Relaxed point defects in AlInBr6 (R3)

Each is one defect in a periodic cell, named by the atoms that it adds and removes. Nearby atoms may have rearranged, and its site needn't be the most stable one. Unless it was free, the lattice is the bulk crystal's, which may come from another functional.

Br in place of one Al atom (Al5Br37In6, charge -1, atomic moments summing to 0.8 μB), loosely relaxed in r2SCAN+rVV10:
48
Lattice="-3.2732 -9.4489 6.2231 -9.8196 1.8898 6.2231 -9.8196 -1.8898 -6.2231" pbc="T T T"
Br -12.47 -2.247 -1.845
Br -8.635 -3.903 -1.705
Br -5.293 -1.984 -1.551
Br -10.165 -1.369 -1.558
Br -12.144 -5.859 -1.448
Br -15.357 -3.755 -1.334
Al -3.316 -1.915 -0.068
Al -13.09 -7.614 -0.006
Al -16.346 -1.93 0.04
In -6.654 -3.698 0.099
In -13.053 -3.897 0.236
Br -4.381 -0.114 1.348
Br -14.139 -9.382 1.442
Br -4.255 -3.643 1.435
Br -1.259 -1.881 1.411
Br -11.064 -7.625 1.473
Br -7.59 -5.826 1.484
Br -10.942 -3.691 1.538
Br -17.456 -3.635 1.504
Br -14.37 -1.95 1.546
Br -17.341 -0.109 1.496
Br -14.132 -5.933 1.556
Br -7.659 -2 1.633
Br -10.753 0.092 1.66
Br -5.6 -9.563 4.689
Br -21.852 -7.456 4.735
Br -8.788 -7.311 4.718
Br -18.334 -5.773 4.726
Br -5.298 -5.732 4.724
Br -12.032 -1.734 4.68
Br -8.517 -0.011 4.735
Br -18.618 -9.608 4.783
Br -11.502 -9.25 4.832
Br -15.214 -7.403 4.828
Br -15.395 -3.869 4.802
Br -8.835 -3.878 4.753
Br -11.874 -5.641 4.896
In -19.611 -7.573 6.23
In -6.56 -7.579 6.184
In -9.826 -1.843 6.167
Al -16.319 -5.654 6.273
Al -9.807 -5.597 6.284
In -13.038 -7.549 6.463
Br -17.393 -7.427 7.719
Br -7.717 -5.68 7.695
Br -14.339 -5.583 7.784
Br -10.745 -3.797 7.759
Br -10.749 -7.278 7.855

Br in place of one Al atom (Al5Br37In6, charge -3, atomic moments summing to 0.8 μB), relaxed in r2SCAN+rVV10:
48
Lattice="-3.2732 -9.4489 6.2231 -9.8196 1.8898 6.2231 -9.8196 -1.8898 -6.2231" pbc="T T T"
Br -12.098 -2.09 -1.814
Br -8.823 -3.757 -1.654
Br -12.068 -5.911 -1.604
Br -5.287 -1.915 -1.58
Br -15.309 -3.781 -1.34
Al -13.057 -7.597 -0.106
In -12.814 -3.751 -0.057
In -6.875 -3.606 -0.072
Al -3.322 -1.989 -0.081
Al -16.274 -2.08 0.177
Br -11.722 -0.252 1.077
Br -14.028 -5.891 1.343
Br -4.346 -3.693 1.335
Br -4.225 -0.14 1.345
Br -14.102 -9.397 1.367
Br -11.077 -7.674 1.408
Br -7.637 -5.75 1.423
Br -1.285 -1.993 1.445
Br -10.974 -3.888 1.645
Br -17.466 -3.765 1.593
Br -17.301 -0.197 1.579
Br -14.377 -2.206 1.666
Br -7.601 -1.943 1.662
Br -15.515 -7.29 4.486
Br -5.177 -5.846 4.52
Br -12.087 -9.515 4.563
Br -8.705 -7.402 4.639
Br -5.53 -9.662 4.651
Br -21.824 -7.554 4.69
Br -18.511 -5.744 4.687
Br -8.922 -3.907 4.659
Br -15.486 -3.813 4.699
Br -12.001 -1.788 4.675
Br -18.521 -9.726 4.947
Br -11.835 -5.871 4.994
Br -8.464 -0.122 4.956
In -13.449 -7.98 5.987
In -6.481 -7.616 6.092
Al -16.471 -5.553 6.12
In -19.653 -7.681 6.225
Al -9.706 -5.695 6.219
In -9.84 -1.961 6.269
Br -7.421 -5.476 7.399
Br -14.494 -5.721 7.485
Br -17.512 -7.307 7.695
Br -10.746 -3.933 7.752
Br -10.029 -7.27 7.949
Br -12.648 -8.406 8.409

Br in place of one In atom (Al6Br37In5, charge +2), relaxed in r2SCAN+rVV10:
48
Lattice="-3.2732 -9.4489 6.2231 -9.8196 1.8898 6.2231 -9.8196 -1.8898 -6.2231" pbc="T T T"
Br -5.215 -1.987 -1.556
Br -12.074 -5.812 -1.512
Br -15.35 -3.642 -1.453
Br -8.758 -3.614 -1.512
Br -11.83 -1.941 -1.536
Al -13.089 -7.545 -0.008
In -13.04 -3.817 -0.045
In -6.559 -3.818 -0.01
Al -16.285 -1.871 0.024
Al -9.786 -1.885 -0.018
Al -3.353 -1.822 0.027
Br -10.795 -0.12 1.447
Br -14.145 -9.284 1.477
Br -11.078 -7.611 1.488
Br -14.063 -5.772 1.47
Br -7.536 -5.805 1.455
Br -17.423 -3.652 1.536
Br -10.845 -3.612 1.473
Br -4.309 -3.601 1.477
Br -14.339 -1.976 1.494
Br -7.747 -1.923 1.464
Br -1.213 -1.931 1.535
Br -17.33 -0.143 1.481
Br -4.229 -0.082 1.503
Br -18.774 -9.619 4.66
Br -12.068 -9.554 4.73
Br -21.894 -7.411 4.707
Br -15.369 -7.424 4.66
Br -8.754 -7.326 4.673
Br -18.424 -5.717 4.7
Br -11.829 -5.659 4.725
Br -5.291 -5.667 4.708
Br -15.407 -3.912 4.675
Br -5.545 -9.585 4.77
Br -8.848 -3.842 4.78
Br -12.037 -1.725 4.791
Br -8.574 -0.041 4.79
In -13.159 -7.566 6.131
In -19.669 -7.539 6.216
In -6.509 -7.506 6.195
Al -16.4 -5.702 6.171
Al -9.846 -5.75 6.211
Br -9.827 -1.88 6.273
Br -17.421 -7.459 7.649
Br -14.369 -5.719 7.644
Br -10.934 -7.333 7.726
Br -7.84 -5.703 7.689
Br -10.838 -3.887 7.723

Br in place of one In atom (Al6Br37In5, charge -2), relaxed in r2SCAN+rVV10:
48
Lattice="-3.2732 -9.4489 6.2231 -9.8196 1.8898 6.2231 -9.8196 -1.8898 -6.2231" pbc="T T T"
Br -11.809 -1.91 -1.572
Br -12.112 -5.786 -1.54
Br -8.765 -3.64 -1.505
Br -5.474 -1.709 -1.308
In -13.179 -3.75 -0.126
Al -13.034 -7.532 0.008
In -6.564 -3.744 0.018
Al -16.578 -1.936 -0.002
Al -9.851 -1.916 -0.029
Al -3.224 -1.818 0.136
Br -1.268 -2.069 1.329
Br -10.934 -3.68 1.354
Br -14.337 -1.921 1.377
Br -14.049 -9.269 1.528
Br -10.995 -7.549 1.465
Br -14.049 -5.763 1.459
Br -7.506 -5.775 1.526
Br -17.417 -3.553 1.461
Br -4.374 -3.631 1.5
Br -10.839 -0.128 1.451
Br -7.909 -1.998 1.559
Br -4.216 -0.074 1.612
Br -17.288 -0.013 1.555
Br -17.504 -7.678 1.666
Br -12.657 -1.45 4.407
Br -5.536 -1.719 4.646
Br -10.473 -2.562 4.651
Br -8.465 0.268 4.667
Br -12.1 -9.585 4.757
Br -18.5 -9.498 4.789
Br -5.58 -9.469 4.792
Br -21.852 -7.381 4.768
Br -15.251 -7.368 4.782
Br -11.759 -5.764 4.794
Br -18.333 -5.675 4.77
Br -5.266 -5.697 4.773
Br -15.369 -3.876 4.778
Br -8.748 -7.451 4.881
Br -8.469 -4.085 4.92
In -19.589 -7.588 6.199
In -13.01 -7.557 6.288
In -6.499 -7.538 6.323
Al -16.327 -5.65 6.267
Al -9.761 -5.643 6.425
Br -14.288 -5.695 7.748
Br -10.822 -7.55 7.764
Br -17.368 -7.361 7.755
Br -10.716 -4.056 7.833

Br in place of one In atom (Al6Br37In5, charge -4), loosely relaxed in r2SCAN+rVV10:
48
Lattice="-3.2732 -9.4489 6.2231 -9.8196 1.8898 6.2231 -9.8196 -1.8898 -6.2231" pbc="T T T"
Br -12.168 -5.878 -1.579
Br -11.9 -1.808 -1.58
Br -8.915 -3.597 -1.527
Br -15.425 -3.557 -1.415
Br -5.371 -1.815 -1.35
In -13.159 -3.788 -0.176
Al -9.904 -1.8 -0.09
Al -13.073 -7.623 -0.019
In -6.611 -3.677 -0.014
Al -3.219 -2.168 0.335
Al -16.475 -1.963 0.351
Br -10.858 0.139 1.222
Br -11.052 -3.567 1.348
Br -11.024 -7.567 1.44
Br -14.11 -5.849 1.383
Br -7.96 -1.932 1.444
Br -14.048 -9.389 1.466
Br -7.624 -5.765 1.469
Br -14.285 -1.94 1.526
Br -17.463 -3.605 1.632
Br -4.29 -0.181 1.598
Br -1.326 -2.086 1.685
Br -17.116 0.083 1.816
Br -4.749 -3.554 1.914
Br -10.168 -1.603 3.704
Br -12.087 -9.56 4.617
Br -15.305 -7.203 4.6
Br -11.67 -5.644 4.636
Br -5.248 -5.918 4.723
Br -15.586 -3.817 4.689
Br -18.27 -9.384 4.849
Br -8.724 -7.656 4.766
Br -21.799 -7.426 4.762
Br -18.439 -5.667 4.766
Br -5.474 -9.847 4.875
Br -8.427 -4.225 4.89
Br -8.247 0.522 5.061
Br -12.738 -2.214 5.378
In -12.998 -7.405 6.035
In -6.527 -7.802 6.199
In -19.554 -7.635 6.222
Al -16.386 -5.57 6.211
Al -9.632 -5.552 6.34
Br -10.821 -7.49 7.599
Br -14.269 -5.522 7.562
Br -17.283 -7.302 7.734
Br -7.614 -5.97 7.829
Br -10.621 -4.017 7.775

Br in place of one In atom (Al6Br37In5, charge +1, atomic moments summing to 0.8 μB), relaxed in r2SCAN+rVV10:
48
Lattice="-3.2732 -9.4489 6.2231 -9.8196 1.8898 6.2231 -9.8196 -1.8898 -6.2231" pbc="T T T"
Br -11.246 -3.626 -4.483
Br -12.101 -5.808 -1.505
Br -15.353 -3.614 -1.486
Br -8.779 -3.6 -1.489
Br -5.166 -2.009 -1.48
Br -11.869 -1.873 -1.457
Al -13.109 -7.564 -0.015
In -13.075 -3.808 -0.042
In -6.56 -3.798 0.004
Al -9.813 -1.868 0.011
Al -16.302 -1.85 -0.003
Al -3.302 -1.817 0.182
Br -7.558 -5.812 1.444
Br -14.153 -9.276 1.484
Br -11.085 -7.609 1.478
Br -14.093 -5.779 1.452
Br -17.409 -3.67 1.462
Br -10.884 -3.6 1.478
Br -4.361 -3.627 1.539
Br -14.356 -1.974 1.497
Br -7.779 -1.919 1.479
Br -17.331 -0.132 1.484
Br -10.78 -0.078 1.485
Br -4.373 -0.038 1.515
Br -8.718 -4.165 4.5
Br -18.712 -9.577 4.693
Br -12.09 -9.557 4.747
Br -8.78 -7.579 4.685
Br -21.878 -7.414 4.712
Br -15.354 -7.413 4.686
Br -18.415 -5.708 4.697
Br -11.843 -5.71 4.651
Br -5.287 -5.726 4.696
Br -15.403 -3.901 4.701
Br -5.533 -9.607 4.818
Br -8.605 -0.004 4.796
Br -11.953 -1.726 4.876
Al -9.754 -5.745 6.016
In -6.529 -7.559 6.191
In -19.661 -7.535 6.213
In -13.126 -7.536 6.154
Al -16.39 -5.685 6.18
Br -9.761 -1.87 6.238
Br -7.804 -5.709 7.612
Br -10.72 -3.834 7.587
Br -17.422 -7.435 7.661
Br -10.899 -7.236 7.677
Br -14.362 -5.7 7.656

Br in place of one In atom (Al6Br37In5, charge -1, atomic moments summing to 0.8 μB), loosely relaxed in r2SCAN+rVV10:
48
Lattice="-3.2732 -9.4489 6.2231 -9.8196 1.8898 6.2231 -9.8196 -1.8898 -6.2231" pbc="T T T"
Br -15.323 -3.616 -1.554
Br -11.811 -1.903 -1.554
Br -12.106 -5.791 -1.529
Br -8.776 -3.625 -1.497
Br -5.425 -1.763 -1.332
In -13.13 -3.759 -0.105
Al -13.055 -7.529 0.012
In -6.574 -3.769 0.017
Al -16.467 -1.948 0.046
Al -9.838 -1.892 -0.021
Al -3.252 -1.819 0.154
Br -1.274 -2.068 1.34
Br -10.915 -3.65 1.403
Br -17.428 -3.56 1.436
Br -14.323 -1.898 1.395
Br -14.059 -9.271 1.527
Br -11.019 -7.548 1.483
Br -7.527 -5.799 1.508
Br -14.059 -5.749 1.46
Br -4.374 -3.647 1.495
Br -7.877 -1.98 1.545
Br -17.335 -0.051 1.518
Br -10.823 -0.106 1.452
Br -4.24 -0.082 1.616
Br -17.53 -7.675 1.682
Br -12.571 -1.496 4.432
Br -15.265 -7.376 4.749
Br -15.396 -3.881 4.746
Br -10.292 -2.418 4.695
Br -8.487 0.133 4.682
Br -18.671 -9.569 4.755
Br -12.08 -9.562 4.754
Br -5.598 -9.487 4.8
Br -21.86 -7.387 4.764
Br -18.359 -5.706 4.752
Br -11.731 -5.689 4.776
Br -5.28 -5.708 4.778
Br -8.76 -7.421 4.897
Br -8.394 -4.06 4.928
In -19.622 -7.559 6.237
In -13.027 -7.529 6.241
Al -16.344 -5.661 6.24
In -6.506 -7.543 6.339
Al -9.766 -5.65 6.432
Br -17.379 -7.404 7.722
Br -14.311 -5.693 7.718
Br -10.869 -7.517 7.775
Br -10.728 -3.999 7.768

Br in place of one In atom (Al6Br37In5, charge -3, atomic moments summing to 0.8 μB), loosely relaxed in r2SCAN+rVV10:
48
Lattice="-3.2732 -9.4489 6.2231 -9.8196 1.8898 6.2231 -9.8196 -1.8898 -6.2231" pbc="T T T"
Br -11.865 -1.932 -1.478
Br -12.102 -5.858 -1.444
Br -15.22 -3.645 -1.447
Br -8.877 -3.623 -1.433
Br -5.5 -1.809 -1.285
Al -13.073 -7.658 0.017
In -13.086 -3.83 0.034
Al -9.89 -1.82 0.009
In -6.652 -3.722 0.068
Al -16.342 -1.956 0.102
Al -3.264 -2.091 0.252
Br -17.486 -3.544 1.34
Br -10.889 0.053 1.325
Br -14.086 -9.409 1.478
Br -11.033 -7.647 1.49
Br -14.08 -5.871 1.479
Br -7.618 -5.794 1.491
Br -10.934 -3.56 1.546
Br -7.957 -1.88 1.547
Br -14.287 -1.999 1.586
Br -4.308 -0.143 1.615
Br -17.22 -0.05 1.581
Br -1.408 -2.119 1.651
Br -4.653 -3.625 1.787
Br -10.16 -1.239 4.448
Br -7.923 0.512 4.518
Br -11.769 -5.697 4.586
Br -8.512 -4.214 4.627
Br -12.144 -9.577 4.682
Br -21.789 -7.432 4.74
Br -15.288 -7.28 4.677
Br -18.423 -5.709 4.745
Br -15.61 -3.839 4.7
Br -8.77 -7.595 4.755
Br -5.242 -5.87 4.751
Br -5.585 -9.762 4.869
Br -18.146 -9.438 4.97
Br -12.781 -2.1 5.069
In -13.011 -7.441 6.114
In -6.585 -7.727 6.232
In -19.55 -7.626 6.216
Al -16.389 -5.612 6.225
Al -9.686 -5.504 6.159
Br -10.849 -7.43 7.582
Br -14.29 -5.573 7.605
Br -10.662 -3.957 7.606
Br -7.691 -5.842 7.734
Br -17.33 -7.308 7.782

Al in place of one Br atom (Al7Br35In6, charge +2), loosely relaxed in r2SCAN+rVV10:
48
Lattice="-3.2732 -9.4489 6.2231 -9.8196 1.8898 6.2231 -9.8196 -1.8898 -6.2231" pbc="T T T"
Br -7.634 -1.383 -3.96
Br -12.096 -5.853 -1.417
Br -8.761 -3.57 -1.37
Br -11.755 -2.018 -1.433
Br -5.236 -1.941 -1.379
Al -16.304 -2.194 -0.211
Al -13.219 -7.51 -0.003
In -13.112 -3.803 -0.002
In -6.43 -3.864 0.065
Al -3.216 -1.94 0.095
Al -9.869 -2.223 0.308
Br -10.622 -0.161 1.239
Br -14.219 -5.771 1.441
Br -14.418 -1.936 1.42
Br -7.361 -5.867 1.536
Br -4.226 -3.698 1.548
Br -17.416 -3.473 1.536
Br -7.757 -2.023 1.548
Br -4.225 -0.12 1.537
Br -1.21 -1.943 1.584
Br -14.093 -9.2 1.745
Br -11.071 -7.356 1.683
Br -10.991 -3.753 1.698
Al -12.128 -8.974 3.193
Br -8.928 -7.37 4.507
Br -15.519 -7.467 4.59
Br -5.459 -1.894 4.586
Br -11.879 -5.399 4.691
Br -15.384 -3.918 4.69
Br -5.505 -9.564 4.838
Br -5.319 -5.852 4.751
Br -8.763 -3.861 4.815
Br -12.012 -1.702 4.757
Br -8.587 -0.004 4.834
Br -18.792 -9.602 4.862
Br -18.45 -5.667 4.86
Br -21.855 -7.458 5.052
In -12.944 -7.785 5.568
In -6.865 -7.68 6.032
Al -16.244 -5.736 6.197
Al -9.922 -5.63 6.176
In -9.857 -1.927 6.299
In -19.541 -7.525 6.359
Br -10.901 -7.503 7.418
Br -14.196 -6.005 7.47
Br -7.829 -5.843 7.638
Br -17.347 -7.467 7.757
Br -10.766 -3.935 7.801

Al in place of one Br atom (Al7Br35In6, charge +4), loosely relaxed in r2SCAN+rVV10:
48
Lattice="-3.2732 -9.4489 6.2231 -9.8196 1.8898 6.2231 -9.8196 -1.8898 -6.2231" pbc="T T T"
Br -10.862 -3.68 -4.576
Al -7.641 -1.9 -2.546
Br -5.467 -1.973 -1.813
Br -15.195 -3.644 -1.652
Br -8.716 -3.744 -1.607
Br -12.028 -5.721 -1.478
Br -11.755 -1.829 -1.409
Al -16.209 -2.037 -0.204
Al -13.004 -7.434 0.041
In -13.056 -3.759 -0.001
In -6.399 -3.856 0.175
Al -9.953 -1.767 0.21
Al -2.919 -1.74 0.236
Br -7.746 -1.873 1.344
Br -4.297 -0.02 1.325
Br -17.29 -3.597 1.404
Br -14.341 -1.859 1.401
Br -17.601 0.02 1.395
Br -10.946 -7.508 1.461
Br -14.003 -5.7 1.528
Br -7.619 -5.73 1.498
Br -10.831 -3.555 1.545
Br -4.213 -3.438 1.536
Br -14.026 -9.164 1.642
Br -10.716 0.061 1.582
Br -12.042 -9.565 4.631
Br -18.208 -5.597 4.581
Br -8.491 0.008 4.708
Br -18.663 -9.497 4.76
Br -5.602 -9.493 4.753
Br -21.863 -7.337 4.777
Br -11.689 -5.769 4.781
Br -5.283 -5.621 4.808
Br -8.864 -3.909 4.782
Br -15.234 -3.821 4.84
Br -12.039 -1.567 4.84
Br -15.162 -7.321 4.856
In -19.536 -7.311 6.036
In -9.719 -1.796 6.215
Al -16.349 -5.594 6.257
In -6.256 -7.49 6.355
In -13.14 -7.191 6.521
Al -9.964 -5.355 6.451
Br -7.823 -5.735 7.593
Br -17.435 -7.342 7.676
Br -10.805 -7.335 7.709
Br -10.836 -3.671 7.85
Br -14.421 -5.482 7.918

Al in place of one Br atom (Al7Br35In6, charge -2), relaxed in r2SCAN+rVV10:
48
Lattice="-3.2732 -9.4489 6.2231 -9.8196 1.8898 6.2231 -9.8196 -1.8898 -6.2231" pbc="T T T"
Br -11.962 -5.759 -1.998
Br -8.831 -3.602 -1.45
Br -5.283 -1.802 -1.469
Al -12.877 -7.757 -1.282
Br -15.328 -3.723 -1.319
Br -11.961 -2.123 -1.232
In -6.595 -3.696 -0.05
Al -9.991 -1.956 0.102
Al -16.235 -1.844 0.084
Al -3.295 -1.826 0.054
In -13.374 -4.466 0.622
Al -12.911 -7.33 1.112
Br -7.584 -5.681 1.429
Br -17.401 -3.68 1.544
Br -4.378 -3.536 1.5
Br -7.797 -1.865 1.484
Br -1.237 -1.812 1.484
Br -4.246 -0.042 1.549
Br -14.306 -2.021 1.633
Br -17.355 -0.269 1.582
Br -10.85 -0.044 1.58
Br -10.77 -3.617 1.69
Br -14.317 -9.214 1.859
Br -11.058 -7.332 2.425
Br -5.484 -5.653 4.544
Br -18.226 -5.479 4.546
Br -15.284 -7.315 4.678
Br -8.534 -0.058 4.745
Br -18.6 -9.637 4.807
Br -12.243 -9.6 4.827
Br -5.582 -9.484 4.805
Br -8.736 -7.339 4.779
Br -8.834 -3.868 4.788
Br -15.289 -3.757 4.769
Br -12.036 -1.661 4.819
Br -11.95 -5.454 5.004
In -20.027 -7.312 6.165
Al -16.486 -5.628 6.157
In -13.152 -7.539 6.273
In -6.526 -7.485 6.276
Al -9.818 -5.602 6.264
In -9.751 -1.799 6.277
Br -10.785 -7.478 7.598
Br -17.457 -7.295 7.631
Br -14.469 -5.639 7.634
Br -7.768 -5.659 7.749
Br -10.714 -3.835 7.774
Br -12.403 -5.959 10.14

Al in place of one Br atom (Al7Br35In6, charge -4), loosely relaxed in r2SCAN+rVV10:
48
Lattice="-3.2732 -9.4489 6.2231 -9.8196 1.8898 6.2231 -9.8196 -1.8898 -6.2231" pbc="T T T"
Br -11.88 -5.827 -2.154
Br -5.307 -1.645 -1.46
Br -8.814 -3.554 -1.433
Br -15.472 -3.548 -1.378
Al -13.072 -7.471 -1.076
Br -11.779 -1.901 -1.077
Al -16.296 -1.757 0.082
Al -3.472 -1.838 0.072
Al -9.666 -1.989 0.236
In -13.013 -4.16 0.266
Al -13.198 -7.05 1.366
Br -7.581 -5.712 1.45
Br -4.434 -3.544 1.416
Br -7.688 -1.757 1.496
Br -1.321 -1.779 1.484
Br -17.482 -0.125 1.511
Br -17.51 -3.576 1.567
Br -14.435 -1.884 1.649
Br -4.309 -0.008 1.617
Br -10.724 0.062 1.835
Br -14.298 -9.31 1.86
Br -10.619 -3.484 1.869
Br -11.102 -7.241 2.316
Br -14.618 -5.748 2.662
Br -5.641 -5.535 4.627
Br -17.827 -5.405 4.618
Br -18.663 -9.527 4.81
Br -12.097 -1.647 4.793
Br -8.636 0.055 4.79
Br -12.142 -9.464 4.886
Br -5.614 -9.436 4.88
Br -8.808 -7.326 4.889
Br -8.864 -3.829 4.876
Br -11.95 -5.513 5.043
In -15.833 -2.657 5.064
Br -15.512 -7.733 5.248
In -20.07 -7.179 6.116
Al -9.842 -5.591 6.342
In -9.848 -1.731 6.275
In -13.155 -7.579 6.403
In -6.546 -7.479 6.371
Al -16.677 -5.845 6.63
Br -14.47 -5.445 7.537
Br -10.836 -7.353 7.795
Br -7.799 -5.639 7.834
Br -10.731 -3.822 7.793
Br -17.644 -7.38 8.05
Br -12.62 -5.739 10.359

Al in place of one Br atom (Al7Br35In6, charge +3, atomic moments summing to 0.8 μB), loosely relaxed in r2SCAN+rVV10:
48
Lattice="-3.2732 -9.4489 6.2231 -9.8196 1.8898 6.2231 -9.8196 -1.8898 -6.2231" pbc="T T T"
Br -10.793 -3.617 -4.626
Al -7.58 -1.866 -2.48
Br -5.391 -1.737 -1.917
Br -15.207 -3.656 -1.629
Br -8.78 -3.657 -1.626
Br -11.999 -5.722 -1.448
Br -11.791 -1.816 -1.392
Al -16.225 -2.035 -0.187
Al -12.989 -7.437 0.046
In -13.053 -3.752 0.006
Al -9.939 -1.763 0.219
In -6.334 -3.869 0.253
Al -2.926 -1.765 0.271
Br -4.293 -0.01 1.34
Br -17.309 -3.604 1.409
Br -14.364 -1.878 1.421
Br -7.865 -1.717 1.413
Br -17.56 0.022 1.428
Br -10.946 -7.519 1.479
Br -7.656 -5.862 1.517
Br -14.013 -5.714 1.519
Br -14.033 -9.168 1.625
Br -10.857 -3.557 1.552
Br -10.829 0.072 1.56
Br -4.023 -3.411 1.652
Br -12.082 -9.524 4.595
Br -18.242 -5.637 4.567
Br -8.497 0.016 4.714
Br -18.671 -9.521 4.756
Br -5.574 -9.504 4.763
Br -15.183 -7.389 4.822
Br -21.857 -7.348 4.79
Br -11.712 -5.754 4.776
Br -5.268 -5.632 4.803
Br -15.201 -3.954 4.774
Br -8.876 -3.908 4.771
Br -12.039 -1.573 4.839
In -19.529 -7.333 6.067
Al -16.345 -5.57 6.22
In -9.732 -1.79 6.209
In -6.261 -7.508 6.335
Al -9.985 -5.358 6.435
In -13.169 -7.239 6.484
Br -17.397 -7.405 7.611
Br -7.832 -5.742 7.565
Br -10.821 -7.336 7.682
Br -10.835 -3.677 7.849
Br -14.399 -5.513 7.9

Al in place of one Br atom (Al7Br35In6, charge +1, atomic moments summing to 0.8 μB), loosely relaxed in r2SCAN+rVV10:
48
Lattice="-3.2732 -9.4489 6.2231 -9.8196 1.8898 6.2231 -9.8196 -1.8898 -6.2231" pbc="T T T"
Br -7.7 -1.423 -3.896
Br -11.319 -1.756 -1.574
Br -12.048 -5.951 -1.483
Br -5.195 -1.961 -1.406
Br -8.684 -3.744 -1.323
Al -16.32 -2.191 -0.212
In -13.056 -3.698 -0.098
Al -13.214 -7.444 -0.006
In -6.405 -3.893 0.044
Al -3.21 -1.945 0.089
Al -9.806 -2.193 0.278
Br -10.593 -0.144 1.345
Br -14.208 -5.773 1.428
Br -7.671 -1.905 1.412
Br -14.612 -1.788 1.44
Br -4.224 -3.703 1.544
Br -17.446 -3.572 1.516
Br -4.217 -0.114 1.53
Br -7.335 -5.863 1.573
Br -1.228 -1.961 1.597
Br -14.142 -9.198 1.723
Br -11.108 -7.403 1.717
Br -10.833 -3.73 1.697
Al -12.238 -9.035 3.219
Br -8.935 -7.394 4.529
Br -5.609 -1.858 4.513
Br -15.56 -7.487 4.632
Br -5.331 -5.86 4.737
Br -11.892 -5.43 4.691
Br -15.359 -3.968 4.694
Br -18.835 -9.563 4.796
Br -5.502 -9.569 4.837
Br -8.776 -3.879 4.804
Br -12.004 -1.721 4.764
Br -18.47 -5.67 4.916
Br -8.641 0.048 4.907
Br -21.901 -7.501 5.106
In -12.982 -7.831 5.608
In -6.85 -7.661 6.037
Al -16.262 -5.745 6.22
Al -9.944 -5.635 6.168
In -9.855 -1.948 6.309
In -19.58 -7.562 6.39
Br -10.91 -7.491 7.437
Br -14.208 -6.008 7.49
Br -7.843 -5.829 7.633
Br -17.373 -7.468 7.785
Br -10.8 -3.954 7.796

Al in place of one Br atom (Al7Br35In6, charge -1, atomic moments summing to 0.8 μB), relaxed in r2SCAN+rVV10:
48
Lattice="-3.2732 -9.4489 6.2231 -9.8196 1.8898 6.2231 -9.8196 -1.8898 -6.2231" pbc="T T T"
Br -11.978 -5.697 -2.077
Br -5.285 -1.769 -1.49
Br -8.839 -3.603 -1.427
Al -12.999 -7.608 -1.303
Br -15.336 -3.799 -1.269
Br -12.001 -2.196 -1.134
In -6.583 -3.662 -0.054
Al -3.281 -1.786 0.017
Al -16.282 -1.982 0.108
Al -9.957 -1.94 0.14
In -13.225 -4.335 0.594
Al -12.982 -7.145 1.08
Br -1.227 -1.795 1.437
Br -7.547 -5.656 1.475
Br -4.369 -3.515 1.453
Br -7.766 -1.816 1.466
Br -17.499 -3.699 1.581
Br -17.372 -0.258 1.552
Br -10.853 -0.046 1.584
Br -4.227 -0.023 1.551
Br -14.383 -2.064 1.699
Br -10.701 -3.595 1.754
Br -14.371 -9.026 1.88
Br -10.929 -7.517 2.079
Br -5.533 -5.68 4.444
Br -18.382 -5.547 4.74
Br -8.503 -0.075 4.747
Br -18.537 -9.732 4.847
Br -12.303 -9.609 4.779
Br -5.534 -9.42 4.817
Br -8.772 -7.367 4.766
Br -15.384 -7.31 4.763
Br -11.943 -5.616 4.795
Br -8.849 -3.88 4.77
Br -15.366 -3.805 4.774
Br -12.062 -1.625 4.755
In -19.682 -7.594 6.232
Al -16.449 -5.578 6.247
Al -9.869 -5.627 6.203
In -9.813 -1.827 6.228
In -13.169 -7.558 6.251
In -6.565 -7.45 6.286
Br -10.846 -7.451 7.604
Br -14.349 -5.627 7.675
Br -7.856 -5.632 7.736
Br -10.855 -3.858 7.653
Br -17.358 -7.3 7.764
Br -12.123 -5.834 10.408

Al in place of one Br atom (Al7Br35In6, charge -3, atomic moments summing to 0.8 μB), loosely relaxed in r2SCAN+rVV10:
48
Lattice="-3.2732 -9.4489 6.2231 -9.8196 1.8898 6.2231 -9.8196 -1.8898 -6.2231" pbc="T T T"
Br -11.967 -5.719 -1.939
Br -15.495 -3.559 -1.374
Br -8.857 -3.567 -1.423
Br -5.315 -1.623 -1.422
Br -11.806 -1.79 -1.164
Al -13.043 -7.566 -1.044
In -13.139 -3.781 0.149
Al -3.478 -1.827 0.107
Al -16.394 -1.699 0.066
Al -9.679 -1.993 0.234
Al -13.087 -7.416 1.416
Br -7.61 -5.77 1.482
Br -17.514 -3.525 1.549
Br -4.421 -3.541 1.465
Br -1.331 -1.797 1.519
Br -17.508 -0.061 1.491
Br -7.783 -1.937 1.62
Br -14.47 -1.823 1.645
Br -10.818 -3.618 1.724
Br -4.345 -0.013 1.655
Br -10.782 0.002 1.778
Br -14.359 -9.387 1.991
Br -14.351 -5.63 2.271
Br -11.045 -7.49 2.437
Br -17.78 -5.362 4.578
Br -5.606 -5.533 4.709
Br -18.657 -9.543 4.788
Br -12.117 -1.626 4.799
Br -8.653 0.061 4.773
Br -5.592 -9.409 4.928
Br -8.798 -7.297 4.91
Br -8.904 -3.811 4.856
Br -12.071 -9.544 4.982
Br -15.354 -7.556 5.045
Br -11.946 -5.514 5.04
In -15.852 -2.628 5.173
In -19.979 -7.146 6.064
In -9.879 -1.728 6.278
In -13.124 -7.587 6.419
In -6.594 -7.485 6.401
Al -9.859 -5.554 6.363
Al -16.628 -5.826 6.588
Br -14.453 -5.47 7.572
Br -10.824 -7.351 7.804
Br -7.802 -5.597 7.842
Br -10.76 -3.771 7.837
Br -17.526 -7.485 7.911
Br -12.556 -5.752 10.309
